Relaxed structures from a DFT study of SnMe4 adsorbed on α-cristobalite SiO2(101) with 4.9 single silanols per nm²

They can include metastable forms and reference structures, such as a clean host or a free molecule. Learned potentials proposed many of the starting structures, and made any amorphous part.

A slab (C4H28O64Si32Sn), relaxed in r2SCAN+rVV10 with the first 40 atoms held:
129
Lattice="12.8567 0 0 -2.0524 12.6918 0 0 0 29" pbc="T T F"
H 7.08 2.814 5
H 3.353 5.987 5
H -0.375 9.16 5
H 8.755 12.333 5
H 1.73 0.184 5.474
H 10.859 3.357 5.474
H 7.132 6.53 5.474
H 3.405 9.703 5.474
O 5.86 1.102 6.332
O 2.133 4.275 6.332
O 11.262 7.448 6.332
O 7.535 10.621 6.332
Si 6.589 2.542 6.355
Si 2.862 5.715 6.355
Si -0.866 8.888 6.355
Si 8.264 12.061 6.355
Si 2.254 0.294 6.843
O 9.267 0.518 6.773
Si 11.383 3.467 6.843
O 5.539 3.691 6.773
Si 7.656 6.64 6.843
O 1.812 6.864 6.773
Si 3.929 9.813 6.843
O 10.941 10.037 6.773
O 0 2.816 6.898
O 9.129 5.989 6.898
O 5.402 9.162 6.898
O 1.675 12.335 6.898
Si 5.232 0.017 7.345
O 2.383 1.84 7.29
Si 1.505 3.19 7.345
O 11.512 5.013 7.29
Si 10.634 6.363 7.345
O 7.785 8.186 7.29
Si 6.907 9.536 7.345
O 4.058 11.358 7.29
O 7.806 2.577 7.414
O 4.078 5.75 7.414
O 0.351 8.923 7.414
O 9.48 12.096 7.414
Si 9.101 1.718 7.851
O 10.408 2.669 7.865
Si 5.38 4.893 7.852
O 6.68 5.85 7.862
Si 1.651 8.065 7.854
O 2.953 9.02 7.864
Si 10.779 11.239 7.853
O -0.774 12.192 7.865
O 5.254 0.663 8.821
O 1.534 3.803 8.837
O 10.663 6.999 8.826
O 6.937 10.179 8.823
O 8.862 1.147 9.341
O 5.201 4.324 9.351
O 1.461 7.501 9.357
O 10.579 10.678 9.356
O 9.228 5.314 10.239
O 5.475 8.508 10.221
O 1.743 11.686 10.22
Si 4.582 0.414 10.261
O 0.038 2.184 10.275
Si 0.875 3.573 10.29
Si 10.001 6.738 10.269
Si 6.262 9.923 10.26
O 3.565 1.615 10.608
O -0.122 4.804 10.604
O 8.976 7.941 10.607
O 5.24 11.124 10.598
Si 9.363 1.327 10.869
Si 5.672 4.537 10.887
Si 1.934 7.707 10.894
Si 11.044 10.88 10.894
O 10.831 0.683 11.031
O 7.144 3.927 11.138
O 3.409 7.106 11.136
O -0.333 10.282 11.128
O 9.505 2.886 11.271
O 5.791 6.104 11.266
O 2.039 9.274 11.278
O -1.707 12.44 11.305
O 5.741 0.417 11.387
Si 12.348 1.12 11.368
O 2.027 3.568 11.422
Si 8.696 4.28 11.378
O 11.158 6.764 11.4
Si 4.957 7.479 11.369
O 7.419 9.93 11.391
Si 1.215 10.657 11.359
Si 8.741 9.067 11.748
O 8.329 0.543 11.838
Si 3.371 2.73 11.778
O 4.612 3.767 11.824
Si -0.37 5.911 11.76
O 0.889 6.923 11.847
O 10.004 10.075 11.838
Si 5.003 12.241 11.75
O 12.499 1.844 12.817
O 8.93 4.972 12.837
O 5.179 8.184 12.825
O 1.415 11.363 12.819
H 3.23 1.055 13.244
O 3.208 2.018 13.221
H 9.835 4.929 13.176
O -0.706 5.169 13.17
H 6.078 8.129 13.178
O 8.401 8.346 13.169
H 2.309 11.335 13.187
O 4.648 11.512 13.163
H -0.323 4.294 13.305
H 8.747 7.456 13.302
H 4.984 10.619 13.3
H -0.544 8.866 13.371
H -0.088 1.285 13.558
H -0.822 12.348 13.805
H 10.89 8.548 14.373
C -0.887 8.701 14.392
H 10.48 12.022 14.622
H -0.407 7.805 14.785
C -1.306 12.179 14.767
H 2.223 9.949 15.243
H 0.913 0.342 15.425
Sn -0.44 10.395 15.639
H 1.991 11.658 15.665
C 1.689 10.637 15.9
H 1.971 10.421 16.93
H 10.417 9.985 17.454
C -1.361 10.098 17.564
H -0.965 9.2 18.038
H -1.165 10.95 18.216

A slab (C4H28O64Si32Sn), relaxed in r2SCAN+rVV10 with the first 40 atoms held:
129
Lattice="12.8567 0 0 -2.0524 12.6918 0 0 0 29" pbc="T T F"
H 7.08 2.814 5
H 3.353 5.987 5
H -0.375 9.16 5
H 8.755 12.333 5
H 1.73 0.184 5.474
H 10.859 3.357 5.474
H 7.132 6.53 5.474
H 3.405 9.703 5.474
O 5.86 1.102 6.332
O 2.133 4.275 6.332
O 11.262 7.448 6.332
O 7.535 10.621 6.332
Si 6.589 2.542 6.355
Si 2.862 5.715 6.355
Si -0.866 8.888 6.355
Si 8.264 12.061 6.355
Si 2.254 0.294 6.843
O 9.267 0.518 6.773
Si 11.383 3.467 6.843
O 5.539 3.691 6.773
Si 7.656 6.64 6.843
O 1.812 6.864 6.773
Si 3.929 9.813 6.843
O 10.941 10.037 6.773
O 0 2.816 6.898
O 9.129 5.989 6.898
O 5.402 9.162 6.898
O 1.675 12.335 6.898
Si 5.232 0.017 7.345
O 2.383 1.84 7.29
Si 1.505 3.19 7.345
O 11.512 5.013 7.29
Si 10.634 6.363 7.345
O 7.785 8.186 7.29
Si 6.907 9.536 7.345
O 4.058 11.358 7.29
O 7.806 2.577 7.414
O 4.078 5.75 7.414
O 0.351 8.923 7.414
O 9.48 12.096 7.414
Si 9.105 1.719 7.855
O 10.408 2.674 7.864
Si 5.377 4.893 7.852
O 6.68 5.847 7.865
Si 1.646 8.064 7.85
O 2.953 9.014 7.865
Si 10.782 11.239 7.852
O -0.774 12.196 7.862
O 5.258 0.652 8.827
O 1.538 3.834 8.822
O 10.648 7.002 8.824
O 6.938 10.149 8.837
O 1.402 7.49 9.339
O 8.912 1.161 9.36
O 5.184 4.327 9.354
O 10.605 10.672 9.353
O 0.072 2.159 10.212
O 9.2 5.337 10.25
O 1.78 11.653 10.243
Si 4.599 0.388 10.272
Si 0.857 3.575 10.255
Si 9.984 6.758 10.269
O 5.442 8.531 10.276
Si 6.279 9.919 10.289
O 3.571 1.588 10.613
O -0.166 4.775 10.591
O 8.968 7.962 10.613
O 5.278 11.147 10.601
Si 9.388 1.36 10.897
Si 5.646 4.535 10.892
Si 1.907 7.665 10.866
Si 11.077 10.886 10.889
O 3.376 7.018 11.019
O 10.865 0.758 11.127
O 7.12 3.934 11.145
O -0.309 10.274 11.14
O 9.491 2.924 11.295
O 5.749 6.095 11.296
O 2.05 9.222 11.272
O -1.66 12.453 11.268
O 5.759 0.417 11.4
Si 12.411 1.134 11.363
O 2.01 3.578 11.39
Si 8.666 4.307 11.388
O 11.152 6.768 11.387
Si 4.891 7.464 11.36
O 7.429 9.912 11.423
Si 1.244 10.619 11.382
Si 3.334 2.721 11.745
Si -0.398 5.889 11.746
O 8.351 0.563 11.847
O 4.596 3.731 11.83
O 0.881 6.876 11.839
Si 8.776 9.079 11.781
O 10.013 10.12 11.825
Si 5.034 12.252 11.759
O -0.228 1.849 12.816
O 5.037 8.186 12.811
O 1.483 11.305 12.842
O 8.863 5.008 12.851
H 0.663 1.781 13.182
O 3.008 2.017 13.178
H 9.773 5.032 13.181
O -0.752 5.149 13.153
H 8.561 7.412 13.247
O 8.638 8.371 13.228
H 2.39 11.265 13.175
O 4.692 11.505 13.165
H 3.368 1.137 13.334
H -0.443 4.243 13.265
H 5.082 10.633 13.302
H 6.226 2.325 13.372
H 5.146 7.595 13.568
H 7.832 2.569 14.074
H 4.678 5.513 14.059
H 6.418 5.916 14.062
C 6.795 2.325 14.302
H 6.762 1.326 14.739
C 5.564 5.641 14.683
H 5.384 6.41 15.436
H 3.412 2.894 15.744
Sn 5.989 3.764 15.68
C 4.148 3.045 16.533
H 8.342 4.572 16.794
H 4.312 2.097 17.046
C 7.432 4.158 17.229
H 3.754 3.765 17.251
H 7.686 3.237 17.753
H 7.034 4.871 17.95

A slab (C4H28O64Si32Sn), relaxed in r2SCAN+rVV10 with the first 40 atoms held:
129
Lattice="12.8567 0 0 -2.0524 12.6918 0 0 0 29" pbc="T T F"
H 7.08 2.814 5
H 3.353 5.987 5
H -0.375 9.16 5
H 8.755 12.333 5
H 1.73 0.184 5.474
H 10.859 3.357 5.474
H 7.132 6.53 5.474
H 3.405 9.703 5.474
O 5.86 1.102 6.332
O 2.133 4.275 6.332
O 11.262 7.448 6.332
O 7.535 10.621 6.332
Si 6.589 2.542 6.355
Si 2.862 5.715 6.355
Si -0.866 8.888 6.355
Si 8.264 12.061 6.355
Si 2.254 0.294 6.843
O 9.267 0.518 6.773
Si 11.383 3.467 6.843
O 5.539 3.691 6.773
Si 7.656 6.64 6.843
O 1.812 6.864 6.773
Si 3.929 9.813 6.843
O 10.941 10.037 6.773
O 0 2.816 6.898
O 9.129 5.989 6.898
O 5.402 9.162 6.898
O 1.675 12.335 6.898
Si 5.232 0.017 7.345
O 2.383 1.84 7.29
Si 1.505 3.19 7.345
O 11.512 5.013 7.29
Si 10.634 6.363 7.345
O 7.785 8.186 7.29
Si 6.907 9.536 7.345
O 4.058 11.358 7.29
O 7.806 2.577 7.414
O 4.078 5.75 7.414
O 0.351 8.923 7.414
O 9.48 12.096 7.414
Si 9.101 1.718 7.851
O 10.408 2.668 7.865
Si 5.38 4.893 7.852
O 6.68 5.85 7.862
Si 1.651 8.065 7.854
O 2.953 9.02 7.864
Si 10.779 11.239 7.852
O -0.774 12.192 7.865
O 5.252 0.661 8.822
O 1.533 3.801 8.838
O 10.662 6.999 8.826
O 6.939 10.178 8.823
O 8.859 1.147 9.341
O 5.202 4.325 9.352
O 1.461 7.503 9.358
O 10.578 10.673 9.354
O 9.229 5.314 10.24
O 5.47 8.51 10.218
O 1.738 11.688 10.223
Si 4.581 0.414 10.263
O 0.03 2.188 10.278
Si 0.875 3.573 10.292
Si 10 6.738 10.27
Si 6.26 9.923 10.258
O 3.567 1.618 10.61
O -0.117 4.808 10.607
O 8.976 7.942 10.606
O 5.24 11.126 10.593
Si 9.361 1.325 10.869
Si 5.672 4.541 10.889
Si 1.933 7.711 10.895
Si 11.042 10.877 10.891
O 10.829 0.679 11.028
O 7.144 3.931 11.142
O 3.407 7.107 11.139
O -0.337 10.275 11.127
O 9.504 2.884 11.27
O 5.791 6.109 11.265
O 2.041 9.278 11.278
O -1.705 12.44 11.294
O 5.742 0.413 11.388
Si 12.346 1.117 11.365
O 2.025 3.561 11.426
Si 8.697 4.279 11.38
O 11.157 6.765 11.4
Si 4.955 7.482 11.368
O 7.415 9.925 11.392
Si 1.21 10.658 11.36
Si 8.739 9.066 11.748
Si 5.003 12.238 11.749
O 8.328 0.543 11.839
Si 3.374 2.732 11.78
O 4.609 3.776 11.826
Si -0.371 5.915 11.761
O 0.887 6.929 11.849
O 9.999 10.079 11.838
O 12.499 1.831 12.819
O 8.934 4.97 12.838
O 5.177 8.19 12.823
O 1.398 11.363 12.82
H 3.169 1.06 13.242
O 3.234 2.02 13.226
H 9.839 4.926 13.176
O -0.707 5.175 13.172
H 6.075 8.134 13.178
O 8.403 8.344 13.169
H 2.292 11.356 13.189
O 4.656 11.502 13.159
H -0.312 4.307 13.317
H 8.747 7.453 13.301
H 4.974 10.6 13.281
H -0.54 8.867 13.396
H -0.107 1.263 13.559
H -0.869 12.301 13.774
H 10.908 8.538 14.415
C -0.871 8.701 14.42
H 10.477 12.041 14.69
H -0.377 7.811 14.811
C -1.299 12.177 14.768
H 2.244 9.983 15.258
H 0.975 0.358 15.384
Sn -0.423 10.405 15.655
H 1.996 11.689 15.684
C 1.702 10.664 15.915
H 1.985 10.449 16.946
H 10.438 10.018 17.481
C -1.339 10.128 17.585
H -0.944 9.233 18.065
H -1.137 10.984 18.229

A slab (C4H28O64Si32Sn), relaxed in r2SCAN+rVV10 with the first 40 atoms held:
129
Lattice="12.8567 0 0 -2.0524 12.6918 0 0 0 29" pbc="T T F"
H 7.08 2.814 5
H 3.353 5.987 5
H -0.375 9.16 5
H 8.755 12.333 5
H 1.73 0.184 5.474
H 10.859 3.357 5.474
H 7.132 6.53 5.474
H 3.405 9.703 5.474
O 5.86 1.102 6.332
O 2.133 4.275 6.332
O 11.262 7.448 6.332
O 7.535 10.621 6.332
Si 6.589 2.542 6.355
Si 2.862 5.715 6.355
Si -0.866 8.888 6.355
Si 8.264 12.061 6.355
Si 2.254 0.294 6.843
O 9.267 0.518 6.773
Si 11.383 3.467 6.843
O 5.539 3.691 6.773
Si 7.656 6.64 6.843
O 1.812 6.864 6.773
Si 3.929 9.813 6.843
O 10.941 10.037 6.773
O 0 2.816 6.898
O 9.129 5.989 6.898
O 5.402 9.162 6.898
O 1.675 12.335 6.898
Si 5.232 0.017 7.345
O 2.383 1.84 7.29
Si 1.505 3.19 7.345
O 11.512 5.013 7.29
Si 10.634 6.363 7.345
O 7.785 8.186 7.29
Si 6.907 9.536 7.345
O 4.058 11.358 7.29
O 7.806 2.577 7.414
O 4.078 5.75 7.414
O 0.351 8.923 7.414
O 9.48 12.096 7.414
Si 9.104 1.719 7.853
O 10.408 2.673 7.865
Si 5.373 4.891 7.851
O 6.681 5.842 7.865
Si 1.653 8.066 7.852
O 2.953 9.022 7.862
Si 10.78 11.238 7.854
O -0.774 12.193 7.864
O 5.263 0.659 8.823
O 1.525 3.833 8.823
O 10.661 6.973 8.838
O 6.935 10.173 8.826
O 5.132 4.321 9.341
O 8.904 1.154 9.355
O 1.474 7.497 9.352
O 10.589 10.674 9.357
O 0.072 2.162 10.227
O 5.51 8.479 10.237
O 1.752 11.676 10.219
Si 4.589 0.4 10.259
Si 0.857 3.582 10.264
O 9.173 5.351 10.284
Si 10.007 6.741 10.293
Si 6.276 9.907 10.269
O 3.565 1.6 10.598
O -0.161 4.782 10.613
O 9.007 7.97 10.609
O 5.246 11.105 10.607
Si 9.37 1.352 10.893
Si 5.637 4.495 10.868
Si 1.948 7.707 10.888
Si 11.065 10.876 10.894
O 7.105 3.85 11.023
O 10.85 0.754 11.125
O 3.421 7.099 11.134
O -0.316 10.275 11.131
O 9.475 2.912 11.304
O 5.78 6.053 11.276
O 2.065 9.274 11.27
O -1.686 12.442 11.283
O 5.746 0.407 11.39
Si 12.396 1.132 11.364
O 2.018 3.586 11.388
Si 8.622 4.283 11.37
O 11.162 6.74 11.423
Si 4.973 7.449 11.377
O 7.434 9.936 11.397
Si 1.231 10.649 11.368
Si 5.012 12.232 11.747
O 8.331 0.546 11.837
Si 3.331 2.716 11.75
O 4.606 3.709 11.838
Si -0.353 5.899 11.78
O 0.89 6.933 11.826
Si 8.76 9.081 11.761
O 10.024 10.087 11.846
O -0.269 1.836 12.825
O 8.767 4.995 12.825
O 5.206 8.144 12.835
O 1.45 11.357 12.822
H 0.626 1.812 13.194
O 2.98 1.984 13.161
H -0.502 4.226 13.247
O -0.517 5.188 13.224
H 6.111 8.102 13.175
O 8.419 8.342 13.172
H 2.347 11.302 13.178
O 4.67 11.51 13.168
H 3.306 1.086 13.289
H 8.81 7.473 13.317
H 5.005 10.615 13.295
H 8.559 12.001 13.332
H 9.024 4.426 13.563
H 10.33 2.776 13.815
H 7.166 11.588 14.342
C 8.236 11.796 14.352
H 8.748 2.41 14.558
H 8.766 10.918 14.722
C 9.809 2.578 14.751
H 0.487 0.403 15.297
H 9.934 3.42 15.435
Sn 10.666 0.792 15.629
H 0.214 2.095 15.757
C -0.076 1.063 15.957
H 0.18 0.824 16.988
H 8.607 0.341 17.364
C 9.681 0.455 17.515
H 8.011 12.239 17.983
H 9.851 1.292 18.193
